Relaxed crystal structures

Ru2WO6 (I41/amd), relaxed in r2SCAN:
{"group": "I4_1/amd", "origin": 2, "cell": {"a": 7.128, "c": 10.185}, "sites": [["Ru", "8e", 0, 0.25, 0.2516], ["W", "4a", 0, 0.75, 0.125], ["O", "8d", 0, 0, 0.5], ["O", "16h", 0, 0.0443, 0.7741]]}

Ru2TeO6 (P42/mnm), relaxed in r2SCAN:
{"group": "P4_2/mnm", "cell": {"a": 4.601, "c": 9.551}, "sites": [["Te", "2a", 0, 0, 0], ["Ru", "4e", 0, 0, 0.3323], ["O", "4f", 0.3116, 0.3116, 0], ["O", "8j", 0.3031, 0.3031, 0.3293]]}

Ru2WO6 (C2/m), relaxed in r2SCAN:
{"group": "C2/m", "cell": {"a": 5.157, "b": 8.256, "c": 4.403, "beta": 88.44}, "sites": [["W", "2a", 0, 0, 0], ["Ru", "4h", 0, 0.346, 0.5], ["O", "4i", 0.3123, 0, 0.2288], ["O", "8j", 0.8441, 0.1658, 0.2576]]}

Ru2WO6 (P2/c), relaxed in r2SCAN:
{"group": "P2/c", "cell": {"a": 6.641, "b": 5.649, "c": 10.502, "beta": 107.11}, "sites": [["W", "2e", 0, 0.1291, 0.25], ["W", "2f", 0.5, 0.4018, 0.25], ["Ru", "4g", 0.6621, 0.1099, 0.5773], ["Ru", "4g", 0.1749, 0.3736, 0.5872], ["O", "4g", 0.027, 0.3667, 0.3869], ["O", "4g", 0.6849, 0.365, 0.7137], ["O", "4g", 0.3671, 0.3607, 0.0613], ["O", "4g", 0.3563, 0.1316, 0.5593], ["O", "4g", 0.0199, 0.1202, 0.8814], ["O", "4g", 0.6966, 0.1497, 0.2233]]}

Ru2WO6 (Pbcn), relaxed in r2SCAN:
{"group": "Pbcn", "cell": {"a": 4.653, "b": 16.876, "c": 4.806}, "sites": [["Ru", "4c", 0, 0.0406, 0.25], ["W", "4c", 0, 0.3718, 0.25], ["Ru", "4c", 0, 0.7047, 0.25], ["O", "8d", 0.2508, 0.12, 0.4221], ["O", "8d", 0.2468, 0.4543, 0.4126], ["O", "8d", 0.2522, 0.791, 0.3993]]}

Ru2WO6 (P21/c), relaxed in r2SCAN:
{"group": "P2_1/c", "cell": {"a": 5.777, "b": 14.238, "c": 5.537, "beta": 121.85}, "sites": [["Ru", "4e", 0.2518, -0.003, 0.0164], ["W", "4e", 0.2278, 0.3352, 0.0073], ["Ru", "4e", 0.2426, 0.6646, 0.0196], ["O", "4e", 0.1078, 0.0702, 0.2235], ["O", "4e", 0.1189, 0.4038, 0.2222], ["O", "4e", 0.094, 0.7356, 0.2303], ["O", "4e", 0.3858, 0.2324, 0.2971], ["O", "4e", 0.3964, 0.5643, 0.3055], ["O", "4e", 0.4118, 0.893, 0.3149]]}

Ru2WO6 (P21/c), relaxed in r2SCAN:
{"group": "P2_1/c", "cell": {"a": 9.429, "b": 4.746, "c": 9.812, "beta": 118.4}, "sites": [["Ru", "4e", 0.0724, 0.994, 0.161], ["Ru", "4e", 0.4043, 0.9925, 0.8235], ["W", "4e", 0.7364, 0.9975, 0.4814], ["O", "4e", 0.8854, 0.2102, -0.0049], ["O", "4e", 0.2148, 0.2097, 0.658], ["O", "4e", 0.5564, 0.2131, 0.3363], ["O", "4e", 0.925, 0.6869, 0.1568], ["O", "4e", 0.2617, 0.6877, 0.8371], ["O", "4e", 0.6007, 0.7029, 0.4951]]}

Ru2WO6 (P21/c), relaxed in r2SCAN:
{"group": "P2_1/c", "cell": {"a": 5.779, "b": 4.733, "c": 16.587, "beta": 121.65}, "sites": [["Ru", "4e", 0.2509, 0.9919, 0.0052], ["Ru", "4e", 0.2416, 0.986, 0.3379], ["W", "4e", 0.2244, 0, 0.6674], ["O", "4e", 0.1074, 0.2105, 0.0747], ["O", "4e", 0.0934, 0.2125, 0.4067], ["O", "4e", 0.1192, 0.2152, 0.7407], ["O", "4e", 0.3922, 0.6813, 0.104], ["O", "4e", 0.3965, 0.69, 0.4351], ["O", "4e", 0.4074, 0.7052, 0.7684]]}

Ru2WO6 (P321), relaxed in r2SCAN:
{"group": "P321", "cell": {"a": 8.371, "c": 4.677}, "sites": [["W", "1a", 0, 0, 0], ["W", "2d", "1/3", "2/3", 0.5032], ["Ru", "3e", 0.3264, 0, 0], ["Ru", "3f", 0.6616, 0, 0.5], ["O", "6g", 0.097, 0.8788, 0.754], ["O", "6g", 0.4515, 0.5677, 0.7501], ["O", "6g", 0.2346, 0.7859, 0.2586]]}

Ru2WO6 (P21/c), relaxed in r2SCAN:
{"group": "P2_1/c", "cell": {"a": 4.79, "b": 4.648, "c": 16.872, "beta": 91.46}, "sites": [["Ru", "4e", 0.229, -0.0005, 0.0398], ["Ru", "4e", 0.2443, -0.0048, 0.7042], ["W", "4e", 0.2622, 0.0085, 0.3711], ["O", "4e", 0.0649, 0.7424, 0.6203], ["O", "4e", 0.0942, 0.7335, 0.9551], ["O", "4e", 0.1047, 0.7546, 0.2917], ["O", "4e", 0.4042, 0.2527, 0.2906], ["O", "4e", 0.4105, 0.2419, 0.6176], ["O", "4e", 0.4239, 0.2358, 0.9545]]}

Ru2WO6 (Pmn21), relaxed in r2SCAN+U:
{"group": "Pmn2_1", "cell": {"a": 9.186, "b": 4.648, "c": 4.645}, "sites": [["Ru", "4b", 0.1674, 0.2476, 0], ["W", "2a", 0, 0.7471, 0.4959], ["O", "2a", 0, 0.0389, 0.2088], ["O", "2a", 0, 0.4507, 0.7979], ["O", "4b", 0.1555, 0.5501, 0.3072], ["O", "4b", 0.1568, 0.9416, 0.6984]]}

Ru2WO6 (P321), relaxed in r2SCAN+U:
{"group": "P321", "cell": {"a": 8.595, "c": 4.591}, "sites": [["W", "1a", 0, 0, 0], ["W", "2d", "1/3", "2/3", 0.504], ["Ru", "3e", 0.342, 0, 0], ["Ru", "3f", 0.6745, 0, 0.5], ["O", "6g", 0.1043, 0.8911, 0.7629], ["O", "6g", 0.4334, 0.5533, 0.7457], ["O", "6g", 0.2418, 0.7877, 0.2689]]}

Ru2WO6 (P21/c), relaxed in r2SCAN:
{"group": "P2_1/c", "cell": {"a": 5.515, "b": 4.742, "c": 15.149, "beta": 102.83}, "sites": [["Ru", "4e", 0.091, 0.0051, 0.4212], ["Ru", "4e", 0.2387, 0.5155, 0.7423], ["W", "4e", 0.4144, -0.0006, 0.0944], ["O", "4e", 0.0016, 0.1851, 0.3024], ["O", "4e", 0.1505, 0.2081, 0.124], ["O", "4e", 0.1842, 0.7115, 0.0386], ["O", "4e", 0.3402, 0.7133, 0.8657], ["O", "4e", 0.3472, 0.1854, 0.971], ["O", "4e", 0.4804, 0.2186, 0.7988]]}

Ru2WO6 (P21/c), relaxed in r2SCAN+U:
{"group": "P2_1/c", "cell": {"a": 5.563, "b": 4.665, "c": 15.827, "beta": 105.52}, "sites": [["Ru", "4e", 0.0926, 0.0011, 0.4182], ["Ru", "4e", 0.2367, 0.5242, 0.7448], ["W", "4e", 0.4148, -0.0108, 0.0915], ["O", "4e", 0.0041, 0.1771, 0.3019], ["O", "4e", 0.1637, 0.1974, 0.1241], ["O", "4e", 0.1763, 0.7084, 0.0355], ["O", "4e", 0.3389, 0.7258, 0.8656], ["O", "4e", 0.3533, 0.1877, 0.9708], ["O", "4e", 0.4892, 0.221, 0.8045]]}
